Relaxed structures from a DFT study of the Σ51 (117)[1-10] symmetric tilt grain boundary in fcc Au

They can include metastable forms and reference structures, such as a clean host or a free molecule. Learned potentials proposed many of the starting structures, and made any amorphous part.

One form of the boundary (Au44), relaxed in r2SCAN:
{"group": "Cmcm", "cell": {"a": 2.916, "b": 20.828, "c": 25.917}, "sites": [["Au", "4a", 0, 0, 0], ["Au", "4c", 0, 0.1331, 0.25], ["Au", "4c", 0, 0.3389, 0.25], ["Au", "4c", 0, 0.498, 0.75], ["Au", "8f", 0, 0.0454, 0.1614], ["Au", "8f", 0, 0.0889, 0.6783], ["Au", "8f", 0, 0.1374, 0.5247], ["Au", "8f", 0, 0.1709, 0.128], ["Au", "8f", 0, 0.2567, 0.6962], ["Au", "8f", 0, 0.2733, 0.5436], ["Au", "8f", 0, 0.3142, 0.1155], ["Au", "8f", 0, 0.4144, 0.5653], ["Au", "8f", 0, 0.4526, 0.0901]]}

One form of the boundary (Au42), relaxed in r2SCAN:
{"group": "Cmc2_1", "cell": {"a": 2.916, "b": 20.828, "c": 24.826}, "sites": [["Au", "4a", 0, 0.0012, 0.1079], ["Au", "4a", 0, 0.0336, 0.2659], ["Au", "4a", 0, 0.0675, 0.4215], ["Au", "4a", 0, 0.0698, 0.951], ["Au", "4a", 0, 0.1082, 0.7828], ["Au", "4a", 0, 0.1744, 0.2416], ["Au", "4a", 0, 0.1936, 0.1304], ["Au", "4a", 0, 0.2015, 0.9756], ["Au", "4a", 0, 0.2125, 0.4], ["Au", "4a", 0, 0.2319, 0.5597], ["Au", "4a", 0, 0.2386, 0.8054], ["Au", "4a", 0, 0.3056, 0.2021], ["Au", "4a", 0, 0.3448, 0.9878], ["Au", "4a", 0, 0.3456, 0.3789], ["Au", "4a", 0, 0.3754, 0.1014], ["Au", "4a", 0, 0.3774, 0.8333], ["Au", "4a", 0, 0.3876, 0.5507], ["Au", "4a", 0, 0.4129, 0.6746], ["Au", "4a", 0, 0.4455, 0.1961], ["Au", "4a", 0, 0.4769, 0.0142], ["Au", "4a", 0, 0.4789, 0.3551]]}

One form of the boundary (Au44), relaxed in r2SCAN:
{"group": "Cmc2_1", "cell": {"a": 2.916, "b": 20.828, "c": 26.009}, "sites": [["Au", "4a", 0, 0.001, 0.098], ["Au", "4a", 0, 0.0404, 0.9433], ["Au", "4a", 0, 0.07, 0.2767], ["Au", "4a", 0, 0.103, 0.427], ["Au", "4a", 0, 0.1376, 0.1269], ["Au", "4a", 0, 0.1414, 0.5783], ["Au", "4a", 0, 0.1627, 0.7305], ["Au", "4a", 0, 0.1717, 0.9665], ["Au", "4a", 0, 0.2433, 0.4041], ["Au", "4a", 0, 0.2628, 0.2978], ["Au", "4a", 0, 0.2703, 0.1508], ["Au", "4a", 0, 0.2775, 0.5597], ["Au", "4a", 0, 0.3083, 0.9922], ["Au", "4a", 0, 0.3189, 0.7221], ["Au", "4a", 0, 0.3436, 0.8399], ["Au", "4a", 0, 0.3742, 0.3665], ["Au", "4a", 0, 0.4117, 0.5337], ["Au", "4a", 0, 0.4139, 0.1621], ["Au", "4a", 0, 0.4443, 0.2708], ["Au", "4a", 0, 0.4501, 0.0116], ["Au", "4a", 0, 0.4546, 0.6873], ["Au", "4a", 0, 0.4855, 0.8611]]}

The cleaved cell (Au44), relaxed in r2SCAN:
44
Lattice="2.9164 0 0 1.4582 10.4138 0 0 0 39.0092" pbc="T T F"
Au 2.917 9.77 7.128
Au 2.917 1.598 7.709
Au 1.459 7.566 7.728
Au 2.917 5.344 8.298
Au 1.459 3.238 9.392
Au 1.459 0.227 9.9
Au 2.917 7.782 10.307
Au 2.917 4.999 11.122
Au 2.917 2.089 11.642
Au 1.459 9.588 12.12
Au 1.459 6.805 12.745
Au 1.459 3.931 13.387
Au 1.459 1.032 13.885
Au 2.917 8.577 14.477
Au 2.917 5.764 15.118
Au 2.917 2.931 15.633
Au 1.459 10.402 16.137
Au 1.459 7.535 16.866
Au 1.459 4.774 17.494
Au 1.459 1.802 17.822
Au 2.917 9.467 18.443
Au 2.917 6.647 19.345
Au 2.917 3.406 19.607
Au 1.459 1.163 20.624
Au 1.459 8.945 20.766
Au 1.459 4.973 21.342
Au 2.917 7.171 22.442
Au 2.917 10.096 22.963
Au 1.459 2.607 23.113
Au 1.459 5.369 24.125
Au 1.459 8.257 24.715
Au 2.917 0.747 25.12
Au 2.917 3.504 25.623
Au 2.917 6.426 26.437
Au 2.917 9.278 26.957
Au 1.459 1.737 27.401
Au 1.459 4.585 28.037
Au 1.459 7.368 28.774
Au 1.459 10.312 29.174
Au 2.917 2.777 29.66
Au 2.917 5.817 30.699
Au 2.917 8.603 30.983
Au 1.459 0.944 31.443
Au 1.459 3.73 31.881
